Relaxed structures from a DFT study of interstitial H in amorphous Ga-Zn oxide (Ga:Zn = 2:1)

They can include metastable forms and reference structures, such as a clean host or a free molecule. Learned potentials proposed many of the starting structures, and made any amorphous part.

A periodic cell (Ga48HO96Zn24, charge +1), relaxed in r2SCAN:
169
Lattice="12.7882 0 0 0 12.7882 0 0 0 12.7882" pbc="T T T"
O 8.552 10.613 0.046
O 12.454 1.563 0.181
O 8.881 6.348 0.17
Ga 2.406 7.673 0.164
Ga 5.7 3.494 0.255
O 5.976 5.337 0.283
Zn 5.143 9.085 0.529
O 7.094 2.357 0.642
O 1.027 6.464 0.584
Zn 7.099 6.912 0.57
O 11.155 11.951 0.604
O 3.7 0.676 0.785
Ga 0.051 12.712 0.946
O 4.146 7.42 1.07
O 11.228 9.16 1.141
Ga 11.893 3.158 1.157
Zn 2.01 4.693 1.242
O 1.694 9.022 1.271
O 8.011 0.07 1.419
Ga 4.356 11.819 1.36
O 5.835 10.694 1.527
Ga 7.612 11.056 1.546
Zn 9.975 0.334 1.576
Zn 12.738 8.032 1.552
Ga 9.62 5.905 1.761
O 0.766 3.456 1.936
O 10.428 2.137 1.964
O 4.971 3.268 1.976
O 10.878 4.603 1.972
Ga 6.98 1.369 2.234
Ga 3.96 1.758 2.278
O 7.117 7.797 2.44
O 8.28 4.805 2.505
H 7.539 8.663 2.595
Zn 10.042 9.255 2.633
O 5.387 0.536 2.693
O 2.633 5.669 2.788
Ga 4.1 6.749 2.819
O 3.272 11.411 2.8
O 0.427 12.552 2.759
Ga 9.495 3.427 2.87
Zn 6.469 4.245 2.897
Zn 2.595 9.49 2.89
O 9.928 7.248 2.961
O 8.415 10.257 3.031
O 0.17 7.327 3.418
O 10.259 12.309 3.393
O 7.726 2.458 3.53
O 5.506 5.797 3.475
O 2.739 1.941 3.611
O 3.987 8.428 3.614
Zn 0.916 2.983 3.778
Ga 1.868 11.993 3.843
Ga 11.861 0.041 4.048
Ga 1.405 6.096 4.082
Ga 6.817 6.959 4.058
Ga 11.297 7.321 4.194
O 1.411 10.217 4.237
O 12.28 1.781 4.439
O 11.018 9.2 4.372
Ga 8.908 11.518 4.385
Zn 5.553 12.391 4.387
O 7.515 12.741 4.503
O 9.801 3.532 4.764
O 0.463 4.669 4.763
Ga 12.623 9.962 5.061
Ga 8.165 1.568 5.167
O 7.707 5.833 5.19
Ga 4.633 8.968 5.237
O 5.261 10.73 5.253
Ga 3.131 1.603 5.418
O 2.634 6.56 5.379
O 1.984 0.114 5.465
Ga 9.346 5.172 5.528
O 10.961 6.098 5.517
O 6.076 7.854 5.483
O 12.29 11.755 5.501
O 4.893 1.072 5.61
Ga 11.054 2.352 5.639
O 9.786 1.029 5.904
O 9.383 11.02 6.06
Zn 3.164 4.884 6.172
O 2.617 3.076 6.326
Ga 12.411 5.078 6.417
O 12.404 8.773 6.438
Zn 10.335 9.343 6.457
O 7.396 2.404 6.671
Zn 6.353 6.205 6.661
O 3.59 8.952 6.779
O 11.771 3.38 6.935
Ga 5.567 11.125 7.019
Ga 0.765 12.658 6.975
Ga 5.898 1.355 7.138
Zn 2.19 7.331 7.105
O 4.865 5.094 7.163
Ga 10.307 12.295 7.222
O 11.902 0.701 7.422
O 9.047 4.993 7.352
O 1.251 5.446 7.393
O 9.291 7.975 7.403
O 6.636 12.491 7.549
O 6.233 9.635 7.818
O 1.11 11.001 7.769
O 3.923 11.619 7.753
Ga 8.393 3.392 7.998
Ga 2.758 10.155 7.983
O 11.055 10.669 7.998
O 1.921 0.947 8.12
O 11.634 5.846 8.149
Ga 12.665 9.543 8.098
Zn 2.022 2.906 8.194
Ga 7.747 8.658 8.174
Ga 9.934 6.431 8.295
Zn 4.937 8.269 8.35
O 6.696 7.127 8.418
O 1.51 8.612 8.528
O 4.794 1.696 8.556
Ga 11.745 2.248 8.559
O 3.491 6.983 8.729
Ga 3.524 0.337 8.774
O 9.832 2.527 8.793
O 9.294 12.504 8.794
Ga 4.307 5.317 8.895
Ga 0.387 5.272 9.018
O 7.165 3.781 9.25
O 0.304 3.426 9.318
O 11.528 8.612 9.323
Zn 7.392 11.886 9.296
O 3.083 4.041 9.411
O 8.404 9.874 9.456
O 3.724 9.606 9.639
Ga 10.284 10.008 9.621
Zn 7.187 5.672 9.752
Ga 9.187 1.184 9.893
O 9.066 6.313 9.94
Zn 6.026 2.377 9.981
Ga 2.564 8.047 10.041
O 11.979 1.304 10.193
O 7.334 0.956 10.319
O 5.351 5.538 10.399
O 0.904 6.252 10.443
O 3.669 12.464 10.483
Zn 12.541 8.121 10.8
Ga 4.531 10.856 10.817
O 6.369 10.896 10.764
O 11.066 10.901 11.017
Ga 3.254 3.462 11.144
O 1.988 2.182 11.335
Ga 0.163 2.43 11.265
O 1.423 8.781 11.43
O 9.512 8.835 11.445
Ga 7.703 9.638 11.4
Zn 11.243 12.782 11.424
O 4.939 2.787 11.532
Ga 9.735 7.029 11.505
O 3.532 7.41 11.498
O 9.636 1.054 11.655
Zn 2.644 0.484 11.946
O 11.497 6.916 11.938
Ga 0.049 5.682 12.005
Ga 4.582 6.006 12.038
O 12.311 3.966 12.168
O 6.576 8.385 12.203
Zn 7.839 1.031 12.258
O 3.211 4.74 12.483
Zn 1.826 10.329 12.531
O 1.232 12.068 12.533
Ga 10.442 10.229 12.64
O 3.885 10.561 12.597

A periodic cell (Ga48HO96Zn24, charge +1), relaxed in HSE06:
169
Lattice="12.7882 0 0 0 12.7882 0 0 0 12.7882" pbc="T T T"
O 8.55 10.609 0.055
O 12.456 1.552 0.176
O 8.874 6.349 0.172
Ga 2.401 7.661 0.159
Ga 5.697 3.494 0.253
O 5.963 5.337 0.276
Zn 5.143 9.091 0.52
O 7.089 2.36 0.64
O 1.02 6.458 0.572
Zn 7.091 6.915 0.567
O 11.158 11.954 0.612
O 3.715 0.674 0.793
Ga 0.052 12.707 0.949
Ga 11.886 3.147 1.149
O 4.135 7.434 1.074
O 11.224 9.168 1.145
Zn 2.001 4.704 1.25
O 1.696 9.013 1.262
O 8.01 0.071 1.42
Ga 4.352 11.816 1.363
O 5.835 10.704 1.523
Ga 7.611 11.061 1.549
Zn 9.974 0.328 1.595
Zn 12.74 8.039 1.556
Ga 9.608 5.892 1.756
O 0.753 3.457 1.927
O 10.861 4.59 1.949
O 10.432 2.134 1.966
O 4.984 3.257 1.976
Ga 6.981 1.374 2.227
Ga 3.972 1.752 2.285
O 7.13 7.803 2.45
O 8.277 4.791 2.503
H 7.539 8.671 2.606
Zn 10.04 9.238 2.641
O 5.397 0.541 2.701
O 2.63 5.682 2.793
Ga 4.095 6.76 2.814
O 3.261 11.415 2.795
O 0.425 12.563 2.761
Ga 9.496 3.421 2.864
Zn 6.463 4.251 2.898
O 9.945 7.23 2.949
Zn 2.589 9.493 2.886
O 8.42 10.263 3.028
O 0.169 7.32 3.421
O 10.264 12.312 3.407
O 7.746 2.436 3.528
O 5.504 5.81 3.465
O 2.751 1.957 3.609
O 3.971 8.426 3.626
Zn 0.906 2.987 3.768
Ga 1.856 11.986 3.841
Ga 11.864 0.046 4.053
Ga 1.406 6.099 4.09
Ga 6.81 6.966 4.058
Ga 11.299 7.309 4.188
O 1.389 10.217 4.218
O 12.274 1.784 4.44
O 11.019 9.18 4.379
Ga 8.916 11.514 4.388
Zn 5.565 12.394 4.397
O 7.523 12.727 4.522
O 9.806 3.546 4.753
O 0.466 4.674 4.765
Ga 12.613 9.964 5.059
Ga 8.168 1.555 5.165
O 7.715 5.85 5.182
Ga 4.631 8.97 5.238
O 5.255 10.728 5.26
Ga 3.13 1.604 5.411
O 2.622 6.555 5.393
O 1.981 0.119 5.453
Ga 9.345 5.176 5.521
O 10.961 6.095 5.514
O 6.066 7.852 5.477
O 12.304 11.757 5.493
O 4.885 1.069 5.614
Ga 11.046 2.364 5.628
O 9.79 1.039 5.903
O 9.408 11.025 6.057
Zn 3.186 4.881 6.16
O 2.63 3.078 6.32
Ga 12.407 5.072 6.414
O 12.403 8.8 6.45
Zn 10.341 9.342 6.477
O 7.394 2.39 6.666
Zn 6.36 6.211 6.66
O 3.6 8.956 6.785
O 11.766 3.377 6.927
Ga 5.566 11.115 7.023
Ga 0.772 12.66 6.973
Ga 5.897 1.345 7.133
Zn 2.186 7.322 7.124
O 4.865 5.108 7.169
Ga 10.311 12.298 7.229
O 9.033 4.987 7.341
O 11.907 0.694 7.423
O 1.227 5.453 7.4
O 9.293 7.973 7.421
O 6.626 12.484 7.549
O 6.25 9.633 7.814
O 1.121 11.009 7.77
O 3.928 11.612 7.76
Ga 8.389 3.384 7.987
Ga 2.763 10.154 7.981
O 11.055 10.679 8.009
O 1.934 0.945 8.109
Ga 12.674 9.565 8.105
Zn 2.024 2.907 8.186
O 11.611 5.834 8.151
Ga 7.754 8.657 8.191
Ga 9.915 6.414 8.295
Zn 4.945 8.271 8.341
O 6.701 7.129 8.418
O 1.524 8.63 8.535
O 4.802 1.681 8.554
Ga 11.741 2.241 8.553
O 3.492 6.99 8.737
Ga 3.528 0.332 8.771
O 9.828 2.526 8.781
O 9.291 12.516 8.79
Ga 4.297 5.321 8.896
Ga 0.358 5.258 9.015
O 7.17 3.775 9.24
O 0.3 3.415 9.302
O 11.555 8.647 9.336
Zn 7.396 11.897 9.295
O 3.091 4.034 9.412
O 8.415 9.865 9.469
O 3.741 9.617 9.641
Ga 10.292 10.015 9.63
Zn 7.186 5.663 9.747
Ga 9.187 1.192 9.888
O 9.064 6.313 9.945
Zn 6.024 2.377 9.978
Ga 2.596 8.077 10.043
O 11.975 1.307 10.189
O 7.341 0.964 10.319
O 5.347 5.537 10.39
O 0.865 6.222 10.446
O 3.67 12.466 10.479
Zn 12.563 8.073 10.782
Ga 4.542 10.87 10.817
O 6.375 10.899 10.761
O 11.04 10.917 11.03
Ga 3.249 3.458 11.144
O 1.984 2.182 11.336
Ga 0.159 2.42 11.264
Zn 11.233 0.007 11.437
O 1.437 8.77 11.425
Ga 7.709 9.644 11.406
O 4.938 2.8 11.53
Ga 9.728 7.032 11.51
O 3.53 7.395 11.5
O 9.509 8.834 11.457
O 9.637 1.079 11.644
O 11.486 6.907 11.935
Zn 2.647 0.485 11.953
Ga 0.025 5.667 12.012
Ga 4.573 5.987 12.023
O 12.302 3.951 12.164
O 6.581 8.395 12.204
Zn 7.848 1.046 12.255
O 3.208 4.731 12.481
Zn 1.833 10.321 12.527
Ga 10.437 10.231 12.646
O 3.893 10.569 12.591
O 1.245 12.063 12.554

A periodic cell (Ga48HO96Zn24, charge +1), relaxed in r2SCAN:
169
Lattice="12.7882 0 0 0 12.7882 0 0 0 12.7882" pbc="T T T"
O 8.893 6.317 0.143
O 8.502 10.592 0.076
O 12.486 1.53 0.152
Ga 5.639 3.44 0.185
Ga 2.344 7.672 0.17
O 6.004 5.312 0.357
Zn 5.13 9.111 0.542
O 7.058 2.347 0.628
O 1.008 6.429 0.605
Zn 7.132 7.008 0.588
O 11.14 11.938 0.646
O 3.701 0.718 0.791
Ga 0.045 12.682 0.95
Ga 11.961 3.113 1.063
O 4.101 7.475 1.089
Zn 2.051 4.716 1.24
O 1.585 9.034 1.263
O 10.929 9.044 1.255
Ga 4.332 11.845 1.348
O 8.007 0.084 1.419
Zn 9.98 0.421 1.55
O 5.808 10.73 1.527
Zn 12.604 8.149 1.59
Ga 7.591 11.057 1.595
O 11.153 4.904 1.697
O 10.411 2.323 1.847
Ga 9.56 5.919 1.77
O 4.938 3.311 1.924
O 0.74 3.528 1.949
Ga 6.955 1.382 2.227
Ga 3.952 1.801 2.288
H 11.81 5.232 2.329
O 7.549 7.787 2.338
O 8.326 4.687 2.378
Zn 6.378 4.616 2.453
Zn 9.385 8.796 2.51
O 5.369 0.587 2.721
O 2.647 5.683 2.805
Zn 2.527 9.543 2.846
O 3.249 11.456 2.787
O 0.416 12.617 2.763
Ga 4.054 6.846 2.853
Ga 9.313 3.261 2.953
O 10.002 7.037 3.143
O 8.438 10.377 3.078
O 5.552 6.001 3.412
O 0.139 7.337 3.4
O 10.209 12.59 3.441
O 2.724 1.984 3.615
O 7.831 2.301 3.57
O 3.916 8.521 3.615
Zn 0.929 3.013 3.795
Ga 1.858 12.042 3.838
Ga 6.917 7.175 3.932
Ga 11.875 0.071 4.078
Ga 1.4 6.127 4.077
O 1.339 10.282 4.161
Ga 11.35 7.412 4.334
O 12.277 1.825 4.435
Ga 8.94 11.592 4.361
Zn 5.505 12.414 4.397
O 7.453 12.689 4.599
O 9.901 3.693 4.679
O 0.404 4.716 4.727
O 10.979 9.197 4.656
O 7.741 5.987 5.108
Ga 12.654 9.96 5.137
Ga 4.587 9.023 5.238
Ga 8.121 1.47 5.257
O 5.182 10.784 5.285
Ga 3.112 1.658 5.431
O 2.601 6.623 5.37
O 6.069 7.943 5.4
O 1.964 0.159 5.463
Ga 9.349 5.295 5.483
O 12.275 11.762 5.523
O 4.86 1.103 5.629
Ga 11.031 2.447 5.588
O 10.991 6.175 5.642
O 9.785 1.144 5.977
O 9.351 11.172 6.075
O 2.58 3.143 6.31
Zn 3.118 4.987 6.255
Ga 12.406 5.101 6.438
O 0.133 8.668 6.421
Zn 6.323 6.259 6.532
Zn 10.119 9.44 6.45
O 7.366 2.415 6.687
O 3.533 8.992 6.78
O 11.785 3.39 6.925
Zn 1.923 7.549 6.956
Ga 5.556 11.152 7.041
Ga 0.782 12.674 6.993
Ga 5.864 1.38 7.154
O 4.868 5.146 7.156
Ga 10.346 12.332 7.244
O 9.038 5.009 7.302
O 11.92 0.69 7.449
O 1.234 5.509 7.383
O 9.265 7.991 7.411
O 6.62 12.521 7.582
O 6.211 9.639 7.808
O 1.097 11.028 7.801
O 3.916 11.64 7.792
O 11.043 10.591 7.931
Ga 8.4 3.414 7.977
Ga 2.747 10.181 8.039
O 1.931 0.972 8.125
Ga 12.67 9.52 8.074
Zn 2.043 2.924 8.181
O 11.621 5.807 8.217
Ga 7.71 8.648 8.199
Ga 9.933 6.431 8.276
Zn 4.901 8.263 8.268
O 6.669 7.114 8.366
Ga 11.734 2.26 8.533
O 4.77 1.732 8.57
O 1.512 8.669 8.644
O 3.496 7.013 8.736
Ga 3.522 0.358 8.803
O 9.833 2.557 8.804
O 9.361 12.51 8.837
Ga 4.327 5.375 8.902
Ga 0.412 5.268 9.028
O 7.179 3.798 9.237
O 0.316 3.407 9.3
O 11.521 8.583 9.293
Zn 7.432 11.903 9.296
O 3.074 4.097 9.39
O 8.395 9.899 9.432
Ga 10.28 9.964 9.639
Zn 7.178 5.69 9.719
O 3.744 9.633 9.67
Ga 9.228 1.209 9.922
Zn 6.061 2.385 9.949
O 9.048 6.334 9.915
Ga 2.626 8.056 10.057
O 11.938 1.295 10.179
O 7.368 0.972 10.318
O 5.366 5.53 10.438
O 0.903 6.214 10.476
O 3.671 12.489 10.508
Zn 12.594 8.071 10.725
Ga 4.542 10.883 10.829
O 6.378 10.936 10.776
Ga 3.25 3.486 11.105
O 11.046 10.853 11.063
Ga 0.172 2.422 11.19
O 1.992 2.195 11.309
O 1.434 8.757 11.448
O 9.46 8.832 11.425
Ga 7.67 9.648 11.405
Zn 11.237 12.74 11.415
O 4.918 2.75 11.463
Ga 9.733 7.031 11.482
O 3.512 7.372 11.531
O 9.645 1.034 11.697
O 11.496 6.947 11.906
Zn 2.637 0.508 11.961
Ga 0.008 5.678 12.032
O 12.306 3.936 12.116
Ga 4.612 6.021 12.08
O 6.515 8.385 12.161
Zn 7.826 0.991 12.263
O 3.279 4.701 12.506
Zn 1.822 10.326 12.494
O 1.236 12.066 12.534
O 3.868 10.584 12.603
Ga 10.38 10.207 12.709

A periodic cell (Ga48HO96Zn24, charge +1), relaxed in HSE06:
169
Lattice="12.7882 0 0 0 12.7882 0 0 0 12.7882" pbc="T T T"
O 12.485 1.523 0.148
O 8.889 6.319 0.142
O 8.497 10.593 0.084
Ga 5.631 3.441 0.187
Ga 2.34 7.663 0.173
O 5.987 5.312 0.35
Zn 5.13 9.118 0.535
O 7.05 2.352 0.628
O 1.013 6.414 0.588
Zn 7.127 7.008 0.584
O 11.141 11.948 0.651
O 3.711 0.716 0.797
Ga 0.046 12.682 0.954
Ga 11.956 3.105 1.053
O 4.08 7.508 1.105
Zn 2.043 4.726 1.245
O 1.581 9.029 1.261
O 10.925 9.063 1.253
O 8.007 0.09 1.419
Ga 4.326 11.843 1.35
O 5.808 10.744 1.524
Zn 9.981 0.416 1.574
Zn 12.6 8.181 1.609
Ga 7.587 11.068 1.597
O 11.142 4.898 1.683
Ga 9.553 5.91 1.763
O 10.412 2.324 1.851
O 4.945 3.3 1.925
O 0.728 3.526 1.939
Ga 6.953 1.385 2.221
Ga 3.96 1.793 2.295
H 11.802 5.227 2.303
O 7.546 7.783 2.341
O 8.323 4.681 2.377
Zn 6.368 4.612 2.459
Zn 9.37 8.796 2.491
O 5.377 0.591 2.728
O 2.642 5.697 2.809
Zn 2.529 9.544 2.845
O 3.239 11.46 2.783
O 0.414 12.623 2.766
Ga 9.311 3.259 2.949
Ga 4.047 6.858 2.852
O 10.005 7.04 3.118
O 8.438 10.387 3.074
O 5.547 6.011 3.399
O 0.128 7.33 3.401
O 10.218 12.581 3.455
O 2.734 1.995 3.614
O 7.839 2.289 3.564
O 3.899 8.517 3.639
Zn 0.917 3.012 3.782
Ga 1.848 12.034 3.838
Ga 6.914 7.17 3.93
Ga 11.88 0.068 4.087
Ga 1.395 6.13 4.079
O 1.32 10.281 4.142
Ga 11.336 7.4 4.322
O 12.271 1.823 4.437
Ga 8.943 11.589 4.365
Zn 5.519 12.418 4.409
O 7.464 12.687 4.61
O 9.891 3.687 4.676
O 0.408 4.717 4.726
O 10.994 9.178 4.678
O 7.745 5.988 5.102
Ga 12.658 9.954 5.145
Ga 4.594 9.024 5.244
Ga 8.128 1.47 5.253
O 5.184 10.783 5.293
Ga 3.11 1.658 5.425
O 2.581 6.62 5.378
O 6.068 7.94 5.391
O 1.963 0.16 5.454
Ga 9.344 5.285 5.483
O 12.293 11.758 5.521
O 4.853 1.101 5.633
Ga 11.028 2.448 5.583
O 10.986 6.16 5.624
O 9.787 1.147 5.974
O 9.37 11.173 6.071
Zn 3.123 4.986 6.243
O 2.59 3.141 6.306
Ga 12.402 5.095 6.43
O 0.151 8.693 6.444
Zn 6.325 6.265 6.532
Zn 10.131 9.439 6.464
O 7.365 2.403 6.684
O 3.548 8.995 6.789
O 11.777 3.389 6.918
Zn 1.918 7.553 6.966
Ga 5.556 11.141 7.047
Ga 0.79 12.674 6.995
Ga 5.864 1.368 7.148
O 4.862 5.159 7.156
Ga 10.349 12.33 7.249
O 9.027 5.001 7.296
O 11.923 0.686 7.446
O 1.213 5.508 7.386
O 9.269 7.99 7.426
O 6.613 12.514 7.58
O 6.227 9.635 7.803
O 1.112 11.04 7.815
O 3.923 11.632 7.803
O 11.046 10.598 7.936
Ga 8.397 3.404 7.969
Ga 2.755 10.177 8.046
O 1.944 0.971 8.116
Ga 12.687 9.543 8.09
Zn 2.042 2.925 8.174
O 11.603 5.808 8.208
Ga 7.718 8.647 8.21
Ga 9.915 6.417 8.276
Zn 4.91 8.265 8.274
O 6.676 7.116 8.365
Ga 11.73 2.254 8.527
O 4.781 1.715 8.567
O 3.501 7.017 8.749
O 1.532 8.685 8.658
Ga 3.526 0.354 8.8
O 9.83 2.55 8.79
O 9.361 12.516 8.834
Ga 4.315 5.375 8.898
Ga 0.384 5.26 9.02
O 7.186 3.79 9.231
O 0.308 3.403 9.287
O 11.551 8.625 9.313
Zn 7.436 11.91 9.295
O 3.083 4.086 9.39
O 8.405 9.89 9.442
Ga 10.288 9.977 9.643
Zn 7.18 5.681 9.711
O 3.763 9.637 9.678
Ga 9.227 1.214 9.915
Zn 6.06 2.382 9.947
O 9.05 6.334 9.919
Ga 2.652 8.073 10.067
O 11.938 1.299 10.172
O 7.376 0.977 10.317
O 5.364 5.524 10.422
O 0.873 6.191 10.472
O 3.671 12.49 10.505
Zn 12.614 8.041 10.721
Ga 4.552 10.895 10.83
O 6.385 10.935 10.772
Ga 3.247 3.475 11.102
O 11.018 10.874 11.071
Ga 0.169 2.42 11.184
O 1.986 2.193 11.307
O 9.456 8.833 11.438
Ga 7.674 9.653 11.411
Zn 11.231 12.759 11.428
O 4.92 2.757 11.463
Ga 9.731 7.037 11.485
O 3.512 7.353 11.541
O 1.452 8.746 11.452
O 9.648 1.065 11.683
O 11.49 6.94 11.902
Zn 2.636 0.506 11.966
Ga 12.781 5.668 12.033
O 12.301 3.926 12.111
Ga 4.603 5.994 12.054
O 6.521 8.396 12.165
Zn 7.839 1.017 12.261
O 3.282 4.682 12.504
Zn 1.83 10.32 12.497
O 3.875 10.595 12.599
O 1.243 12.061 12.555
Ga 10.371 10.219 12.709

A periodic cell (Ga48HO96Zn24, charge +1), relaxed in r2SCAN:
169
Lattice="12.7882 0 0 0 12.7882 0 0 0 12.7882" pbc="T T T"
O 8.829 6.233 0.109
O 8.499 10.582 0.074
O 12.478 1.559 0.188
Ga 5.629 3.41 0.178
Ga 2.345 7.684 0.165
O 5.919 5.283 0.336
Zn 7.053 6.95 0.449
Zn 5.097 9.097 0.5
O 7.026 2.311 0.629
O 0.977 6.472 0.614
O 11.118 11.949 0.639
O 3.71 0.684 0.771
Ga 0.018 12.694 0.95
Ga 11.87 3.131 1.097
O 4.094 7.455 1.08
Zn 2 4.719 1.247
O 11.061 9.088 1.221
O 1.61 9.042 1.256
Ga 4.322 11.812 1.341
O 7.973 0.034 1.418
O 5.79 10.682 1.534
Zn 9.935 0.38 1.57
Zn 12.649 8.067 1.598
Ga 7.581 11.001 1.603
O 10.377 2.247 1.861
O 4.854 3.309 1.887
O 10.813 4.781 1.894
Ga 9.209 6.108 1.897
O 0.641 3.604 1.973
Ga 6.981 1.365 2.24
Ga 3.94 1.765 2.271
O 7.64 7.447 2.273
O 8.172 4.667 2.432
Zn 6.261 4.576 2.487
H 11.469 5.142 2.507
O 5.375 0.587 2.721
Zn 9.779 9.029 2.691
O 2.623 5.678 2.804
Ga 4.031 6.84 2.849
O 3.222 11.45 2.777
O 0.387 12.599 2.767
Ga 9.356 3.355 2.901
Zn 2.498 9.539 2.873
O 10.084 7.111 3.137
O 8.4 10.307 3.1
O 10.189 12.49 3.437
O 7.903 2.266 3.547
O 5.479 5.964 3.484
O 0.207 7.384 3.471
O 2.7 1.965 3.591
O 3.899 8.511 3.617
Zn 0.907 3.021 3.785
Ga 1.838 12.044 3.837
Ga 6.919 7.095 3.911
Ga 11.83 0.105 4.061
Ga 1.411 6.113 4.112
O 1.355 10.281 4.234
O 12.252 1.847 4.42
Ga 11.397 7.438 4.374
O 10.963 9.274 4.387
Ga 8.92 11.531 4.403
Zn 5.519 12.414 4.39
O 7.462 12.66 4.639
O 9.888 3.693 4.69
O 0.411 4.712 4.759
O 7.755 5.97 5.127
Ga 12.568 10.044 5.061
Ga 8.151 1.469 5.229
Ga 4.626 9.01 5.216
O 5.18 10.782 5.269
Ga 3.112 1.633 5.404
O 2.655 6.562 5.393
O 6.121 7.954 5.355
O 1.96 0.155 5.461
Ga 9.366 5.288 5.503
O 12.258 11.825 5.516
O 4.865 1.106 5.607
Ga 11.021 2.458 5.599
O 11.003 6.183 5.65
O 9.803 1.117 5.964
O 9.419 11.09 6.092
Zn 3.231 4.896 6.159
O 2.599 3.118 6.294
O 12.387 8.803 6.41
Ga 12.41 5.099 6.462
Zn 6.361 6.292 6.542
Zn 10.302 9.394 6.489
O 7.38 2.411 6.668
O 3.6 8.949 6.779
O 11.781 3.388 6.941
Ga 5.561 11.155 7.021
Ga 0.762 12.679 6.986
Ga 5.872 1.385 7.132
O 4.903 5.158 7.148
Zn 2.205 7.321 7.123
O 9.041 5.018 7.319
Ga 10.333 12.33 7.269
O 1.243 5.461 7.421
O 9.292 8 7.415
O 11.912 0.698 7.478
O 6.61 12.526 7.573
O 1.107 11.003 7.742
O 6.237 9.66 7.801
O 3.912 11.63 7.765
Ga 8.385 3.42 7.971
Ga 2.755 10.16 7.968
O 11.058 10.682 8.046
O 1.917 0.973 8.113
Ga 12.657 9.546 8.091
Zn 2.011 2.933 8.162
O 11.621 5.815 8.225
Ga 7.742 8.674 8.179
Ga 9.933 6.44 8.293
Zn 4.939 8.287 8.329
O 6.678 7.144 8.37
O 4.761 1.729 8.541
O 1.505 8.619 8.523
Ga 11.717 2.26 8.559
O 3.497 6.998 8.739
Ga 3.513 0.355 8.773
O 9.814 2.575 8.817
O 9.297 12.55 8.823
Ga 4.335 5.342 8.887
Ga 0.39 5.262 9.054
O 7.142 3.808 9.213
O 0.299 3.407 9.33
O 11.523 8.594 9.308
Zn 7.403 11.918 9.296
O 3.074 4.079 9.372
O 8.396 9.896 9.46
O 3.721 9.617 9.636
Zn 7.177 5.697 9.718
Ga 10.279 9.974 9.657
Ga 9.183 1.231 9.927
Zn 6.026 2.392 9.938
O 9.04 6.334 9.922
Ga 2.576 8.067 10.041
O 11.909 1.307 10.211
O 7.325 0.985 10.327
O 5.351 5.548 10.422
O 0.899 6.227 10.487
O 3.647 12.48 10.48
Zn 12.54 8.092 10.775
Ga 4.523 10.879 10.804
O 6.359 10.935 10.763
Ga 3.203 3.477 11.097
O 11.047 10.853 11.076
Ga 0.135 2.423 11.242
O 1.958 2.185 11.322
O 1.409 8.786 11.414
Ga 7.675 9.649 11.392
Zn 11.195 12.742 11.419
O 4.879 2.764 11.451
Ga 9.707 7.001 11.517
O 3.493 7.395 11.514
O 9.464 8.811 11.45
O 9.605 1.029 11.694
Zn 2.626 0.496 11.948
O 11.475 6.933 11.921
Ga 0 5.683 12.035
Ga 4.541 5.991 12.052
O 6.488 8.4 12.119
O 12.258 3.957 12.155
Zn 7.791 0.947 12.269
O 3.166 4.727 12.463
Zn 1.796 10.335 12.503
O 1.216 12.076 12.54
O 3.854 10.575 12.579
Ga 10.383 10.196 12.701
